Relaxed structures from a DFT study of Hg on Ga's site in GaN (P63mc)

They can include metastable forms and reference structures, such as a clean host or a free molecule. Learned potentials proposed many of the starting structures, and made any amorphous part.

A periodic cell (Ga77HgN78, net moment 1 μB), relaxed in HSE06:
156
Lattice="11.1438 -2.7574 5.1846 -1.592 -8.2721 10.3692 6.3679 -5.5148 -10.3692" pbc="T T T"
N 7.959 -6.429 -8.416
Ga 6.371 -7.351 -7.78
N 12.739 -7.354 -5.824
N 6.374 -7.348 -5.826
N 9.558 -7.348 -5.833
N 4.773 -4.593 -5.826
Ga 6.377 -9.186 -5.191
Ga 4.775 -6.429 -5.198
Ga 7.97 -6.428 -5.198
Ga 11.147 -6.436 -5.185
N 9.57 -9.183 -3.255
N 4.759 -6.422 -3.256
N 7.977 -6.425 -3.254
N 6.379 -9.185 -3.228
N 12.74 -9.19 -3.235
N 15.921 -9.192 -3.233
N 11.147 -6.433 -3.23
N 3.177 -3.673 -3.231
N 6.367 -3.686 -3.217
Ga 4.774 -10.11 -2.665
Ga 7.992 -10.129 -2.633
Ga 11.149 -10.107 -2.591
Ga 14.328 -10.109 -2.596
Ga 9.552 -7.354 -2.598
Ga 12.736 -7.354 -2.593
Ga 15.915 -7.356 -2.59
Ga 6.368 -7.316 -2.633
Ga 4.768 -4.592 -2.587
Ga 7.963 -4.597 -2.586
N 4.567 -10.227 -0.727
N 8.15 -10.245 -0.736
N 6.347 -7.121 -0.736
N 6.373 -12.869 -0.64
N 11.184 -10.114 -0.639
N 14.336 -10.108 -0.647
N 9.547 -7.358 -0.64
N 12.737 -7.351 -0.639
N 3.181 -7.342 -0.639
N 4.752 -4.551 -0.637
N 7.979 -4.565 -0.635
N 11.146 -4.597 -0.635
N 3.179 -1.828 -0.635
Ga 4.776 -12.005 0.022
Ga 7.993 -11.988 0.001
Ga 11.151 -11.954 -0.005
Ga 14.327 -11.943 -0.017
Ga 9.589 -9.205 -0.006
Ga 12.754 -9.188 0.002
Ga 4.758 -6.385 0
Ga 7.969 -6.4 -0.004
Ga 11.141 -6.437 -0.001
Ga 14.326 -6.431 0.002
Ga 3.168 -3.659 0.002
Ga 6.369 -3.676 -0.004
Ga 1.591 -0.921 0
Hg 6.453 -9.142 0.056
N 14.32 -11.94 1.937
N 9.557 -14.711 1.954
N 4.773 -11.95 1.962
N 7.964 -11.954 1.957
N 11.144 -11.949 1.953
N 3.178 -9.191 1.963
N 9.545 -9.199 1.954
N 12.734 -9.189 1.956
N 1.594 -6.434 1.953
N 4.774 -6.428 1.955
N 7.951 -6.438 1.955
N 11.136 -6.437 1.954
N 3.18 -3.673 1.956
N 6.37 -3.677 1.953
N 9.553 -3.676 1.956
N 6.349 -9.202 2.22
Ga 6.372 -12.863 2.597
Ga 9.556 -12.874 2.591
Ga 12.735 -12.865 2.585
Ga 7.973 -10.129 2.64
Ga 11.143 -10.11 2.591
Ga 14.329 -10.104 2.587
Ga 9.542 -7.359 2.59
Ga 12.731 -7.35 2.591
Ga 3.189 -7.349 2.597
Ga 6.357 -7.332 2.641
Ga 1.592 -4.594 2.59
Ga 4.775 -4.59 2.59
Ga 7.96 -4.597 2.59
Ga 11.142 -4.599 2.591
Ga 3.186 -1.834 2.587
Ga 6.372 -1.84 2.591
Ga 4.746 -10.127 2.651
N 14.319 -15.637 4.544
N 6.367 -12.86 4.548
N 9.549 -12.872 4.546
N 12.719 -12.867 4.543
N 1.588 -10.109 4.549
N 11.144 -10.108 4.548
N 3.19 -7.356 4.547
N 9.547 -7.354 4.548
N 12.729 -7.348 4.546
N 1.597 -4.596 4.544
N 4.779 -4.594 4.542
N 7.959 -4.598 4.545
N 11.143 -4.596 4.546
N 4.752 -10.124 4.596
N 7.976 -10.12 4.589
N 6.365 -7.335 4.59
Ga 12.733 -14.707 5.186
Ga 4.771 -11.959 5.204
Ga 7.961 -11.956 5.201
Ga 11.128 -11.944 5.186
Ga 14.275 -11.915 5.208
Ga 3.174 -9.191 5.204
Ga 6.364 -9.194 5.178
Ga 9.556 -9.188 5.198
Ga 12.73 -9.182 5.184
Ga 1.595 -6.442 5.171
Ga 4.77 -6.426 5.2
Ga 7.962 -6.432 5.198
Ga 11.138 -6.434 5.183
Ga 3.192 -3.67 5.17
Ga 6.369 -3.677 5.182
Ga 9.548 -3.689 5.184
N 12.736 -14.704 7.138
N 7.963 -11.95 7.149
N 11.14 -11.949 7.137
N 6.367 -9.193 7.14
N 9.557 -9.187 7.149
N 1.594 -6.455 7.114
N 4.771 -6.431 7.15
N 7.964 -6.433 7.149
N 11.144 -6.432 7.138
N 3.18 -9.195 7.151
Ga 9.551 -12.87 7.782
Ga 12.727 -12.868 7.783
Ga 1.588 -10.11 7.781
Ga 4.778 -10.114 7.777
Ga 7.96 -10.108 7.774
Ga 11.146 -10.111 7.774
Ga 0.004 -7.354 7.77
Ga 3.184 -7.358 7.785
Ga 6.367 -7.356 7.774
Ga 9.556 -7.349 7.781
N 4.789 -10.116 9.731
N 7.968 -10.102 9.728
N 11.147 -10.116 9.723
N 3.212 -7.392 9.734
N 6.375 -7.356 9.728
N 9.56 -7.348 9.736
Ga 11.143 -11.95 10.372
Ga 7.971 -11.935 10.37
Ga 3.197 -9.211 10.369
Ga 6.373 -9.191 10.366
Ga 9.559 -9.193 10.353
N 11.14 -11.951 12.325
N 6.372 -9.19 12.324
N 9.555 -9.2 12.307
Ga 7.962 -10.111 12.956

A periodic cell (Ga77HgN78, charge +1, net moment 2 μB), relaxed in HSE06:
156
Lattice="11.1438 -2.7574 5.1846 -1.592 -8.2721 10.3692 6.3679 -5.5148 -10.3692" pbc="T T T"
N 7.958 -6.432 -8.414
Ga 6.369 -7.354 -7.775
N 9.556 -7.35 -5.825
N 12.738 -7.353 -5.823
N 6.372 -7.349 -5.817
N 4.774 -4.589 -5.828
Ga 6.375 -9.186 -5.186
Ga 4.774 -6.426 -5.199
Ga 7.968 -6.431 -5.192
Ga 11.146 -6.437 -5.182
N 6.378 -9.184 -3.203
N 9.565 -9.19 -3.239
N 12.74 -9.19 -3.234
N 15.922 -9.193 -3.232
N 4.758 -6.416 -3.249
N 7.97 -6.424 -3.239
N 11.143 -6.435 -3.228
N 3.175 -3.671 -3.235
N 6.367 -3.679 -3.228
Ga 4.761 -10.118 -2.665
Ga 7.994 -10.143 -2.639
Ga 11.156 -10.112 -2.594
Ga 14.328 -10.11 -2.597
Ga 9.552 -7.354 -2.594
Ga 12.735 -7.354 -2.594
Ga 15.91 -7.36 -2.592
Ga 6.358 -7.305 -2.638
Ga 4.765 -4.58 -2.593
Ga 7.963 -4.587 -2.592
N 8.151 -10.271 -0.694
N 4.587 -10.217 -0.709
N 6.326 -7.102 -0.697
N 6.372 -12.875 -0.64
N 11.182 -10.12 -0.641
N 14.336 -10.108 -0.647
N 9.54 -7.362 -0.635
N 12.735 -7.352 -0.64
N 3.176 -7.337 -0.639
N 7.975 -4.562 -0.641
N 11.144 -4.598 -0.638
N 4.749 -4.539 -0.641
N 3.179 -1.825 -0.639
Hg 6.487 -9.117 -0.091
Ga 4.775 -12.011 0.016
Ga 7.998 -12.036 0.011
Ga 11.155 -11.96 -0.004
Ga 14.327 -11.943 -0.016
Ga 9.613 -9.2 0.007
Ga 12.756 -9.187 0
Ga 4.721 -6.355 0.01
Ga 7.985 -6.379 0.007
Ga 11.144 -6.434 -0.002
Ga 14.325 -6.43 -0.001
Ga 3.162 -3.652 0.003
Ga 6.368 -3.67 -0.002
Ga 1.587 -0.929 0.001
N 14.32 -11.938 1.941
N 9.556 -14.716 1.954
N 4.776 -11.955 1.956
N 7.967 -11.965 1.959
N 11.143 -11.95 1.952
N 3.177 -9.186 1.956
N 9.557 -9.195 1.955
N 12.735 -9.187 1.953
N 1.591 -6.432 1.955
N 4.766 -6.42 1.958
N 7.96 -6.428 1.955
N 11.136 -6.436 1.951
N 3.175 -3.671 1.957
N 6.369 -3.677 1.954
N 9.555 -3.675 1.953
N 6.369 -9.192 2.19
Ga 6.37 -12.873 2.601
Ga 9.564 -12.884 2.596
Ga 12.734 -12.868 2.584
Ga 8.017 -10.152 2.625
Ga 4.72 -10.142 2.62
Ga 11.156 -10.114 2.594
Ga 14.326 -10.101 2.586
Ga 9.551 -7.353 2.596
Ga 3.18 -7.345 2.6
Ga 6.361 -7.283 2.624
Ga 12.732 -7.348 2.591
Ga 1.588 -4.593 2.595
Ga 4.77 -4.576 2.596
Ga 7.963 -4.583 2.594
Ga 11.143 -4.598 2.59
Ga 3.183 -1.835 2.592
Ga 6.373 -1.84 2.592
N 14.318 -15.637 4.543
N 6.368 -12.864 4.548
N 9.55 -12.872 4.547
N 12.721 -12.867 4.541
N 1.591 -10.108 4.544
N 11.141 -10.109 4.547
N 3.189 -7.355 4.546
N 9.547 -7.353 4.547
N 12.727 -7.346 4.545
N 4.778 -4.593 4.547
N 7.958 -4.598 4.546
N 11.14 -4.598 4.545
N 4.77 -10.115 4.56
N 7.967 -10.116 4.566
N 6.366 -7.345 4.565
N 1.594 -4.596 4.553
Ga 12.732 -14.707 5.185
Ga 4.774 -11.958 5.193
Ga 7.96 -11.958 5.195
Ga 11.129 -11.945 5.187
Ga 14.271 -11.911 5.202
Ga 3.176 -9.19 5.192
Ga 6.367 -9.192 5.188
Ga 9.557 -9.185 5.195
Ga 12.721 -9.177 5.186
Ga 1.592 -6.443 5.172
Ga 4.767 -6.427 5.195
Ga 7.965 -6.431 5.195
Ga 11.138 -6.433 5.187
Ga 3.19 -3.672 5.177
Ga 6.369 -3.675 5.184
Ga 9.548 -3.69 5.186
N 12.736 -14.704 7.136
N 7.963 -11.947 7.141
N 11.14 -11.948 7.136
N 3.185 -9.2 7.139
N 6.368 -9.192 7.136
N 9.554 -9.187 7.143
N 1.596 -6.459 7.121
N 4.776 -6.435 7.143
N 7.962 -6.434 7.143
N 11.142 -6.432 7.141
Ga 9.55 -12.87 7.779
Ga 12.722 -12.869 7.78
Ga 1.589 -10.109 7.776
Ga 4.779 -10.113 7.777
Ga 7.961 -10.108 7.775
Ga 11.143 -10.111 7.774
Ga 0.003 -7.361 7.77
Ga 3.192 -7.367 7.778
Ga 6.369 -7.355 7.775
Ga 9.555 -7.35 7.782
N 4.791 -10.115 9.728
N 7.968 -10.102 9.727
N 11.146 -10.115 9.724
N 3.219 -7.4 9.728
N 6.378 -7.356 9.727
N 9.56 -7.348 9.74
Ga 11.143 -11.951 10.368
Ga 7.974 -11.932 10.369
Ga 3.199 -9.219 10.37
Ga 6.375 -9.191 10.366
Ga 9.559 -9.194 10.354
N 11.14 -11.952 12.321
N 6.372 -9.19 12.323
N 9.556 -9.201 12.31
Ga 7.96 -10.112 12.955

A periodic cell (Ga77HgN78, charge -1), relaxed in HSE06:
156
Lattice="11.1438 -2.7574 5.1846 -1.592 -8.2721 10.3692 6.3679 -5.5148 -10.3692" pbc="T T T"
N 7.962 -6.433 -8.411
Ga 6.347 -7.363 -7.799
N 6.154 -7.473 -5.914
N 9.768 -7.475 -5.912
N 12.787 -7.352 -5.82
N 4.775 -4.595 -5.823
Ga 6.341 -9.208 -5.191
Ga 4.743 -6.445 -5.191
Ga 11.177 -6.445 -5.187
Hg 7.96 -6.434 -5.15
N 15.903 -9.182 -3.255
N 6.361 -9.192 -3.23
N 9.554 -9.193 -3.227
N 12.732 -9.191 -3.233
N 4.769 -6.438 -3.228
N 11.147 -6.437 -3.225
N 3.188 -3.677 -3.231
N 6.369 -3.672 -3.228
N 7.958 -6.435 -2.942
Ga 4.775 -10.111 -2.596
Ga 7.957 -10.099 -2.596
Ga 11.142 -10.113 -2.594
Ga 14.325 -10.107 -2.591
Ga 12.738 -7.353 -2.592
Ga 15.925 -7.355 -2.594
Ga 4.784 -4.6 -2.596
Ga 6.351 -7.362 -2.55
Ga 9.566 -7.361 -2.55
Ga 7.959 -4.58 -2.549
N 6.375 -12.866 -0.641
N 4.773 -10.11 -0.642
N 7.955 -10.104 -0.64
N 11.129 -10.116 -0.638
N 14.278 -10.112 -0.639
N 3.181 -7.351 -0.637
N 6.343 -7.368 -0.591
N 9.573 -7.365 -0.591
N 12.736 -7.351 -0.635
N 4.781 -4.599 -0.64
N 7.955 -4.573 -0.591
N 11.14 -4.596 -0.633
N 3.186 -1.839 -0.641
Ga 11.143 -11.951 0
Ga 4.779 -11.947 -0.009
Ga 7.967 -11.942 -0.011
Ga 14.324 -11.95 -0.007
Ga 3.186 -9.188 0.002
Ga 6.361 -9.2 0.017
Ga 9.547 -9.198 0.015
Ga 12.713 -9.192 0
Ga 4.768 -6.433 0.016
Ga 7.956 -6.436 -0.019
Ga 11.151 -6.432 0.014
Ga 14.331 -6.436 -0.002
Ga 3.187 -3.682 -0.01
Ga 6.36 -3.669 0.016
Ga 9.551 -3.677 0.015
Ga 1.597 -0.916 0.008
N 9.568 -14.696 1.93
N 4.763 -11.94 1.932
N 7.978 -11.94 1.931
N 3.184 -3.694 1.931
N 11.148 -11.948 1.955
N 14.326 -11.948 1.952
N 3.181 -9.188 1.955
N 6.367 -9.201 1.968
N 9.553 -9.194 1.965
N 12.73 -9.191 1.955
N 1.59 -6.436 1.956
N 4.772 -6.436 1.967
N 7.958 -6.436 1.951
N 11.15 -6.429 1.965
N 6.36 -3.672 1.967
N 9.555 -3.677 1.966
Ga 9.551 -12.869 2.59
Ga 12.737 -12.868 2.592
Ga 6.37 -12.842 2.572
Ga 4.771 -10.113 2.602
Ga 7.963 -10.115 2.605
Ga 11.143 -10.112 2.599
Ga 14.324 -10.109 2.592
Ga 3.181 -7.352 2.598
Ga 6.37 -7.357 2.591
Ga 9.55 -7.351 2.587
Ga 12.74 -7.354 2.59
Ga 1.591 -4.591 2.589
Ga 4.771 -4.596 2.604
Ga 7.956 -4.599 2.588
Ga 11.148 -4.592 2.599
Ga 3.207 -1.85 2.572
Ga 6.369 -1.833 2.6
N 14.341 -15.623 4.538
N 9.558 -12.867 4.546
N 12.741 -12.864 4.547
N 6.371 -12.621 4.457
N 1.586 -10.109 4.548
N 6.379 -7.36 4.547
N 12.74 -7.356 4.538
N 9.56 -7.341 4.54
N 1.589 -4.593 4.545
N 7.964 -4.599 4.541
N 11.151 -4.59 4.548
N 4.751 -10.069 4.551
N 7.987 -10.073 4.553
N 11.149 -10.109 4.551
N 3.176 -7.344 4.551
N 4.8 -4.634 4.552
Ga 12.759 -14.703 5.189
Ga 4.771 -11.919 5.18
Ga 7.969 -11.92 5.183
Ga 11.144 -11.95 5.185
Ga 3.17 -9.176 5.188
Ga 6.372 -9.196 5.18
Ga 9.565 -9.173 5.187
Ga 12.737 -9.19 5.187
Ga 4.787 -6.451 5.185
Ga 1.586 -6.425 5.183
Ga 7.965 -6.433 5.183
Ga 11.151 -6.433 5.174
Ga 3.208 -3.696 5.181
Ga 6.371 -3.677 5.179
Ga 9.549 -3.673 5.173
N 12.739 -14.703 7.143
N 11.141 -11.95 7.141
N 7.959 -11.947 7.144
N 3.179 -9.187 7.141
N 6.369 -9.193 7.139
N 9.554 -9.191 7.141
N 1.59 -6.428 7.138
N 4.779 -6.439 7.139
N 7.962 -6.434 7.139
N 11.144 -6.45 7.115
Ga 9.545 -12.873 7.777
Ga 12.734 -12.867 7.778
Ga 1.592 -10.111 7.777
Ga 4.775 -10.109 7.773
Ga 7.962 -10.112 7.777
Ga 11.142 -10.111 7.777
Ga 0.003 -7.351 7.776
Ga 6.371 -7.355 7.777
Ga 9.555 -7.352 7.781
Ga 3.184 -7.348 7.772
N 4.775 -10.109 9.727
N 7.954 -10.12 9.733
N 11.142 -10.114 9.732
N 6.363 -7.358 9.73
N 9.526 -7.392 9.731
N 3.186 -7.349 9.72
Ga 11.14 -11.951 10.368
Ga 3.188 -9.185 10.358
Ga 6.366 -9.194 10.367
Ga 9.542 -9.207 10.369
N 11.145 -11.947 12.323
N 6.371 -9.191 12.32
N 9.552 -9.195 12.324
Ga 7.96 -10.109 12.961

A periodic cell (Ga77HgN78, net moment 1 μB), relaxed in HSE06:
156
Lattice="11.1438 -2.7574 5.1846 -1.592 -8.2721 10.3692 6.3679 -5.5148 -10.3692" pbc="T T T"
N 7.958 -6.431 -8.417
Ga 6.371 -7.354 -7.775
N 6.376 -7.352 -5.82
N 12.73 -7.358 -5.826
N 9.555 -7.35 -5.831
N 4.775 -4.593 -5.828
Ga 6.373 -9.187 -5.172
Ga 4.781 -6.431 -5.193
Ga 7.969 -6.43 -5.194
Ga 11.144 -6.435 -5.187
N 6.372 -9.189 -3.204
N 9.57 -9.183 -3.247
N 12.743 -9.19 -3.236
N 15.922 -9.198 -3.231
N 4.767 -6.422 -3.246
N 7.977 -6.422 -3.247
N 11.148 -6.431 -3.233
N 3.181 -3.67 -3.234
N 6.369 -3.68 -3.228
Ga 4.748 -10.124 -2.615
Ga 7.994 -10.126 -2.615
Ga 11.154 -10.107 -2.591
Ga 14.329 -10.111 -2.595
Ga 9.556 -7.351 -2.596
Ga 12.737 -7.353 -2.596
Ga 15.911 -7.362 -2.596
Ga 6.372 -7.315 -2.614
Ga 4.771 -4.588 -2.589
Ga 7.966 -4.59 -2.588
N 4.562 -10.23 -0.696
N 8.177 -10.232 -0.696
N 6.371 -7.104 -0.696
N 6.366 -12.866 -0.64
N 11.199 -10.112 -0.641
N 14.345 -10.109 -0.646
N 9.56 -7.35 -0.64
N 3.182 -7.349 -0.638
N 12.743 -7.349 -0.641
N 7.988 -4.553 -0.64
N 11.151 -4.591 -0.639
N 4.754 -4.549 -0.639
N 3.178 -1.826 -0.639
Hg 6.369 -9.191 -0.087
Ga 4.745 -11.989 -0.005
Ga 7.99 -11.991 -0.005
Ga 11.152 -11.951 -0.008
Ga 14.329 -11.945 -0.01
Ga 9.609 -9.194 -0.004
Ga 12.764 -9.187 0
Ga 4.755 -6.386 -0.005
Ga 7.988 -6.388 -0.004
Ga 11.152 -6.43 -0.003
Ga 14.33 -6.43 -0.002
Ga 3.169 -3.657 0
Ga 6.374 -3.676 -0.006
Ga 1.587 -0.916 -0.003
N 11.14 -11.947 1.948
N 14.314 -11.94 1.938
N 9.555 -14.713 1.951
N 4.769 -11.957 1.952
N 7.964 -11.958 1.952
N 3.171 -9.19 1.953
N 9.565 -9.19 1.954
N 12.743 -9.186 1.955
N 1.593 -6.431 1.953
N 4.77 -6.424 1.953
N 7.967 -6.427 1.954
N 11.144 -6.433 1.952
N 3.177 -3.671 1.955
N 6.37 -3.678 1.951
N 9.557 -3.675 1.952
N 6.367 -9.192 2.221
Ga 6.366 -12.866 2.59
Ga 9.558 -12.878 2.589
Ga 12.73 -12.867 2.59
Ga 4.716 -10.144 2.616
Ga 8.02 -10.143 2.616
Ga 11.158 -10.111 2.591
Ga 14.333 -10.108 2.59
Ga 3.184 -7.351 2.59
Ga 9.555 -7.351 2.592
Ga 6.368 -7.285 2.616
Ga 12.737 -7.349 2.591
Ga 1.59 -4.593 2.594
Ga 4.772 -4.582 2.589
Ga 7.966 -4.586 2.591
Ga 11.146 -4.595 2.591
Ga 3.184 -1.834 2.588
Ga 6.372 -1.84 2.59
N 14.299 -15.666 4.544
N 6.364 -12.862 4.542
N 9.536 -12.871 4.542
N 12.684 -12.87 4.542
N 1.592 -10.107 4.543
N 11.142 -10.108 4.546
N 3.188 -7.354 4.543
N 9.55 -7.352 4.547
N 12.731 -7.35 4.545
N 1.594 -4.594 4.55
N 4.777 -4.595 4.541
N 7.952 -4.608 4.544
N 11.143 -4.599 4.545
N 4.766 -10.117 4.563
N 7.969 -10.114 4.564
N 6.365 -7.345 4.564
Ga 12.729 -14.709 5.177
Ga 4.773 -11.959 5.192
Ga 7.954 -11.956 5.191
Ga 14.273 -11.951 5.179
Ga 11.118 -11.947 5.183
Ga 3.176 -9.187 5.191
Ga 6.366 -9.193 5.182
Ga 9.56 -9.185 5.192
Ga 12.734 -9.187 5.182
Ga 1.594 -6.437 5.176
Ga 4.768 -6.427 5.192
Ga 7.964 -6.435 5.193
Ga 11.143 -6.434 5.184
Ga 3.19 -3.671 5.175
Ga 6.368 -3.678 5.181
Ga 9.542 -3.697 5.184
N 12.735 -14.705 7.134
N 7.963 -11.944 7.138
N 11.136 -11.945 7.136
N 3.186 -9.195 7.139
N 6.368 -9.192 7.133
N 9.555 -9.186 7.141
N 1.596 -6.449 7.123
N 4.776 -6.432 7.141
N 7.962 -6.436 7.142
N 11.145 -6.433 7.138
Ga 9.55 -12.867 7.778
Ga 12.721 -12.868 7.775
Ga 1.591 -10.107 7.777
Ga 4.779 -10.112 7.776
Ga 7.962 -10.106 7.774
Ga 11.145 -10.109 7.773
Ga 0.001 -7.351 7.773
Ga 3.188 -7.358 7.78
Ga 6.368 -7.354 7.775
Ga 9.556 -7.349 7.782
N 4.789 -10.114 9.728
N 7.971 -10.096 9.724
N 11.148 -10.11 9.724
N 3.214 -7.392 9.729
N 6.376 -7.355 9.725
N 9.561 -7.346 9.736
Ga 7.977 -11.927 10.368
Ga 11.146 -11.946 10.369
Ga 3.197 -9.211 10.366
Ga 6.375 -9.19 10.367
Ga 9.56 -9.188 10.36
N 11.144 -11.948 12.322
N 6.37 -9.191 12.321
N 9.553 -9.204 12.307
Ga 7.96 -10.112 12.962

A periodic cell (Ga77HgN78, charge -1), relaxed in HSE06:
156
Lattice="11.1438 -2.7574 5.1846 -1.592 -8.2721 10.3692 6.3679 -5.5148 -10.3692" pbc="T T T"
N 7.959 -6.428 -8.418
Ga 6.372 -7.351 -7.78
N 6.376 -7.35 -5.828
N 12.732 -7.358 -5.825
N 9.555 -7.349 -5.835
N 4.774 -4.594 -5.828
Ga 6.374 -9.188 -5.179
Ga 4.78 -6.431 -5.195
Ga 7.968 -6.427 -5.197
Ga 11.145 -6.436 -5.187
N 9.57 -9.181 -3.256
N 4.764 -6.425 -3.254
N 7.979 -6.425 -3.256
N 6.371 -9.19 -3.228
N 12.74 -9.19 -3.235
N 15.921 -9.195 -3.232
N 11.149 -6.432 -3.231
N 3.182 -3.673 -3.231
N 6.368 -3.686 -3.218
Ga 4.756 -10.12 -2.616
Ga 7.984 -10.121 -2.614
Ga 11.146 -10.104 -2.586
Ga 14.329 -10.109 -2.595
Ga 9.552 -7.354 -2.596
Ga 12.738 -7.353 -2.595
Ga 15.92 -7.353 -2.598
Ga 6.372 -7.327 -2.614
Ga 4.772 -4.598 -2.585
Ga 7.964 -4.6 -2.581
N 4.563 -10.23 -0.731
N 8.177 -10.232 -0.729
N 6.372 -7.105 -0.729
N 6.366 -12.865 -0.642
N 11.196 -10.109 -0.637
N 14.342 -10.107 -0.648
N 3.184 -7.351 -0.64
N 9.559 -7.352 -0.64
N 12.742 -7.349 -0.639
N 4.752 -4.554 -0.635
N 7.988 -4.558 -0.633
N 11.15 -4.593 -0.635
N 3.177 -1.828 -0.635
Ga 4.75 -11.965 -0.008
Ga 7.984 -11.968 -0.006
Ga 11.148 -11.949 -0.007
Ga 14.326 -11.945 -0.013
Hg 6.369 -9.191 0.033
Ga 9.586 -9.202 -0.005
Ga 12.76 -9.188 0.003
Ga 4.772 -6.404 -0.006
Ga 7.97 -6.405 -0.003
Ga 11.145 -6.435 -0.001
Ga 14.331 -6.43 0
Ga 3.171 -3.661 0.001
Ga 6.373 -3.681 -0.006
Ga 1.587 -0.909 -0.003
N 14.312 -11.939 1.928
N 9.556 -14.711 1.953
N 4.77 -11.949 1.953
N 7.964 -11.95 1.955
N 11.141 -11.948 1.95
N 3.179 -9.195 1.955
N 9.557 -9.194 1.958
N 12.74 -9.187 1.957
N 1.597 -6.434 1.952
N 4.778 -6.429 1.955
N 7.96 -6.432 1.958
N 11.142 -6.435 1.955
N 3.18 -3.672 1.955
N 6.37 -3.677 1.952
N 9.555 -3.676 1.955
N 6.367 -9.192 2.241
Ga 6.366 -12.856 2.587
Ga 9.551 -12.87 2.589
Ga 12.734 -12.864 2.592
Ga 4.76 -10.119 2.633
Ga 7.975 -10.118 2.633
Ga 11.147 -10.11 2.591
Ga 14.334 -10.112 2.589
Ga 3.193 -7.357 2.587
Ga 9.546 -7.357 2.59
Ga 12.736 -7.351 2.592
Ga 6.368 -7.337 2.634
Ga 1.593 -4.596 2.59
Ga 4.776 -4.594 2.587
Ga 7.963 -4.596 2.591
Ga 11.143 -4.596 2.591
Ga 3.185 -1.833 2.585
Ga 6.372 -1.84 2.59
N 14.303 -15.664 4.545
N 6.364 -12.861 4.543
N 9.538 -12.873 4.545
N 12.687 -12.869 4.543
N 1.59 -10.108 4.546
N 11.145 -10.108 4.548
N 3.19 -7.356 4.543
N 9.549 -7.353 4.55
N 12.731 -7.351 4.546
N 1.595 -4.595 4.542
N 4.776 -4.594 4.54
N 7.955 -4.605 4.546
N 11.143 -4.599 4.546
N 4.752 -10.125 4.592
N 7.982 -10.122 4.592
N 6.364 -7.33 4.592
Ga 12.733 -14.707 5.176
Ga 4.771 -11.957 5.2
Ga 7.956 -11.955 5.198
Ga 14.296 -11.959 5.177
Ga 11.122 -11.948 5.183
Ga 3.177 -9.19 5.199
Ga 6.366 -9.193 5.164
Ga 9.56 -9.189 5.197
Ga 12.74 -9.193 5.18
Ga 1.596 -6.439 5.173
Ga 4.769 -6.426 5.199
Ga 7.96 -6.434 5.198
Ga 11.141 -6.435 5.182
Ga 3.189 -3.67 5.172
Ga 6.367 -3.679 5.181
Ga 9.543 -3.692 5.183
N 12.735 -14.705 7.135
N 7.962 -11.951 7.148
N 11.139 -11.948 7.138
N 3.181 -9.193 7.149
N 6.367 -9.193 7.134
N 9.559 -9.186 7.148
N 1.593 -6.451 7.114
N 4.769 -6.429 7.15
N 7.964 -6.433 7.149
N 11.146 -6.432 7.136
Ga 9.552 -12.869 7.781
Ga 12.733 -12.866 7.774
Ga 1.59 -10.109 7.781
Ga 4.779 -10.113 7.774
Ga 7.959 -10.107 7.77
Ga 11.149 -10.111 7.773
Ga 3.18 -7.353 7.787
Ga 6.365 -7.356 7.771
Ga 0 -7.348 7.772
Ga 9.557 -7.349 7.782
N 4.788 -10.116 9.73
N 7.969 -10.098 9.723
N 11.149 -10.113 9.721
N 3.209 -7.391 9.735
N 6.373 -7.356 9.724
N 9.56 -7.347 9.731
Ga 7.974 -11.93 10.37
Ga 11.146 -11.947 10.37
Ga 3.196 -9.208 10.367
Ga 6.374 -9.19 10.366
Ga 9.56 -9.19 10.356
N 11.143 -11.95 12.324
N 6.371 -9.191 12.322
N 9.554 -9.207 12.297
Ga 7.964 -10.109 12.964
